Relaxed surfaces of SnMnNiCo (F-43m)

Miller indices refer to the conventional cell with roughly a = 6.0 Å. A slab's termination, or an adsorbate's site, needn't be the most stable one. Unless it was free, the lattice is the bulk crystal's, which may come from another functional.

A (110) slab (5 Co, 5 Mn, 5 Ni and 5 Sn atoms, net moment 29.4 μB), relaxed in r2SCAN:
20
Lattice="4.2691 0 0 0 6.0375 0 0 0 22.8183" pbc="T T F"
Sn 0 0.026 6.975
Mn 0 3.009 7.18
Co 2.135 4.581 7.233
Ni 2.135 1.464 7.304
Co 0 1.473 9.266
Sn 2.135 3.025 9.279
Ni 0 4.552 9.281
Mn 2.135 6.027 9.297
Ni 2.135 1.518 11.409
Mn 0 3.014 11.409
Co 2.135 4.514 11.409
Sn 0 6.034 11.409
Sn 2.135 3.025 13.539
Ni 0 4.552 13.537
Mn 2.135 6.027 13.521
Co 0 1.473 13.552
Ni 2.135 1.464 15.514
Mn 0 3.009 15.638
Co 2.135 4.581 15.586
Sn 0 0.026 15.843

A (331) slab (8 Co, 8 Mn, 8 Ni and 8 Sn atoms, net moment 46.5 μB), relaxed in r2SCAN with the first 12 atoms held:
32
Lattice="4.2691 0 0 2.1346 9.3044 0 0 0 25.0145" pbc="T T F"
Co 2.135 5.387 10.603
Mn 4.269 3.918 10.949
Ni 2.135 2.449 11.295
Sn 4.269 0.979 11.642
Co 4.269 8.815 11.988
Mn 2.135 7.346 12.334
Ni 4.269 5.876 12.68
Sn 2.135 4.407 13.027
Co 4.269 2.938 13.373
Mn 2.135 1.469 13.719
Ni 0 0 14.065
Sn 4.269 7.835 14.412
Sn 2.135 9.231 7.37
Ni 2.135 1.252 7.455
Co 4.269 7.89 7.955
Mn 2.134 6.383 8.226
Sn 2.135 3.475 8.701
Ni 4.269 4.947 8.696
Co 4.269 1.969 9.183
Mn 2.134 0.501 9.649
Ni 2.134 8.337 9.942
Sn 4.269 6.879 10.288
Co 2.135 6.338 14.768
Mn 4.269 4.898 15.034
Ni 2.134 3.479 15.403
Sn 4.269 1.927 15.911
Co 2.134 0.456 16.151
Mn 2.134 8.268 16.481
Ni 4.269 6.794 16.688
Co 4.269 4.095 17.313
Sn 2.134 5.553 17.396
Mn 2.134 2.689 17.717

A (111) slab (3 Co, 3 Mn, 3 Ni and 3 Sn atoms, net moment 17.4 μB), relaxed in r2SCAN with the first 4 atoms held:
12
Lattice="4.2691 0 0 -2.1346 3.6972 0 0 0 23.8658" pbc="T T F"
Ni 0 0 10.626
Sn 0 2.465 11.497
Co 2.135 1.232 12.369
Mn 0 0 13.24
Ni 2.135 1.232 7.489
Sn 0 0 7.91
Co 0 2.465 8.866
Mn 2.135 1.232 9.817
Ni 0 2.465 14.077
Sn 2.135 1.232 15.061
Co 0 0 15.784
Mn 0 2.465 16.617

A (311) slab (12 Co, 12 Mn, 12 Ni and 12 Sn atoms, net moment 70.3 μB), relaxed in r2SCAN with the first 18 atoms held:
48
Lattice="7.3944 0 0 2.4648 8.1748 0 0 0 25.2022" pbc="T T F"
Sn 1.232 1.858 10.781
Sn 2.465 5.945 10.781
Ni 6.162 2.601 11.236
Ni 7.394 6.688 11.236
Mn 3.697 3.344 11.691
Mn 4.93 7.432 11.691
Co 0 0 12.146
Co 1.232 4.087 12.146
Sn 4.93 0.743 12.601
Sn 6.162 4.831 12.601
Ni 2.465 1.486 13.056
Ni 3.697 5.574 13.056
Mn 7.394 2.229 13.511
Mn 8.627 6.317 13.511
Co 4.93 2.973 13.966
Co 6.162 7.06 13.966
Sn 2.465 3.716 14.421
Sn 3.697 7.803 14.421
Sn 2.532 8.159 7.154
Ni 5.101 0.698 7.862
Ni 6.398 4.748 7.928
Mn 2.418 1.492 8.101
Mn 3.698 5.588 8.103
Co 7.329 2.24 8.539
Co 8.613 6.325 8.528
Sn 4.825 2.99 8.804
Sn 6.134 7.081 8.833
Ni 2.418 3.736 9.411
Ni 3.73 7.789 9.502
Mn 6.2 0.359 9.934
Mn 7.449 4.44 9.941
Co 3.708 1.108 10.316
Co 4.956 5.197 10.317
Ni 6.173 0.375 14.867
Ni 7.375 4.457 14.879
Mn 4.912 5.201 15.256
Mn 3.677 1.121 15.406
Co 1.14 1.894 15.734
Co 2.427 5.958 15.778
Sn 6.095 2.535 16.376
Sn 7.405 6.77 16.353
Ni 3.704 3.433 16.624
Ni 4.928 7.327 16.62
Mn 0.167 0.024 17.096
Mn 1.247 4.023 17.102
Co 6.014 4.889 17.406
Co 2.406 1.492 17.573
Sn 3.606 5.591 18.057
